Relaxed structures: AlN/In0.25Ga0.75N on GaN(0001)

Each layer is strained to the substrate's lattice, and an alloy is one quasirandom cell.

A superlattice of the two layers (Al24Ga17In7N48), relaxed in r2SCAN:
96
Lattice="6.364 0 0 -3.182 5.5114 0 0 0 30.9006" pbc="T T T"
N -0.015 1.807 0.599
N -1.621 4.582 0.611
N 3.173 1.828 0.745
N 1.589 4.583 0.778
Al 1.567 0.899 1.219
Al -0.027 3.649 1.197
Al 4.773 0.914 1.259
Al 3.182 3.665 1.268
N 1.573 0.903 3.107
N 4.771 0.916 3.133
N -0.022 3.656 3.093
N 3.184 3.666 3.138
Al -0.008 1.829 3.688
Al 3.172 1.825 3.676
Al -1.597 4.582 3.689
Al 1.578 4.581 3.663
N 1.581 4.583 5.55
N -0.003 1.832 5.565
N 3.173 1.827 5.559
N -1.593 4.587 5.565
Al 1.586 0.912 6.128
Al 4.766 0.909 6.116
Al -0.003 3.669 6.127
Al 3.174 3.668 6.115
N 1.587 0.914 8.007
N 4.771 0.913 7.998
N -0.002 3.67 8.006
N 3.179 3.672 7.997
Al -0.004 1.834 8.567
Al 3.181 1.835 8.558
Al -1.594 4.588 8.567
Al 1.589 4.589 8.567
N -0.001 1.837 10.449
N 3.185 1.837 10.435
N -1.59 4.59 10.449
N 1.592 4.592 10.449
Al 1.597 0.921 10.999
Al 4.769 0.92 11.008
Al 0.002 3.674 11.016
Al 3.183 3.668 11.009
N 1.604 0.926 12.874
N 4.769 0.925 12.888
N 0.006 3.677 12.904
N 3.186 3.668 12.889
Al 0.01 1.826 13.436
Al -1.595 4.608 13.436
Al 1.606 4.602 13.449
Al 3.182 1.837 13.472
N 0.019 1.747 15.299
N 1.677 4.645 15.323
N -1.659 4.658 15.299
N 3.181 1.836 15.383
Ga 1.574 0.912 16.026
Ga 4.804 0.928 15.987
Ga 3.204 3.698 15.981
In -0.004 3.672 16.087
N 4.893 0.989 17.925
N 3.298 3.746 17.912
N 1.506 0.876 18.011
N -0.073 3.634 18.208
In 3.2 1.854 18.734
Ga -1.606 4.611 18.748
Ga 0.007 1.823 18.767
In 1.647 4.624 18.798
N -1.612 4.6 20.74
N -0.005 1.831 20.776
N 3.188 1.857 20.87
N 1.608 4.601 20.92
Ga 1.598 0.913 21.419
Ga -0.019 3.689 21.41
Ga 4.766 0.931 21.477
Ga 3.2 3.682 21.497
N 1.688 0.873 23.356
N 4.681 0.887 23.406
N -0.009 3.79 23.367
N 3.189 3.672 23.46
In 0.016 1.845 24.102
Ga 3.174 1.829 24.095
Ga -1.589 4.615 24.059
Ga 1.588 4.608 24.053
N 1.668 4.645 26.018
N -1.665 4.66 26.004
N 3.172 1.829 26.099
N 0.016 1.753 26.195
Ga 4.779 0.914 26.739
Ga 3.196 3.694 26.683
Ga 1.587 0.897 26.787
In -0.011 3.71 26.847
N 3.293 3.728 28.632
N 4.863 0.961 28.675
N 1.508 0.847 28.765
N -0.084 3.62 28.965
Ga -0.005 1.798 29.489
In 3.187 1.843 29.494
Ga -1.618 4.589 29.512
In 1.644 4.599 29.545
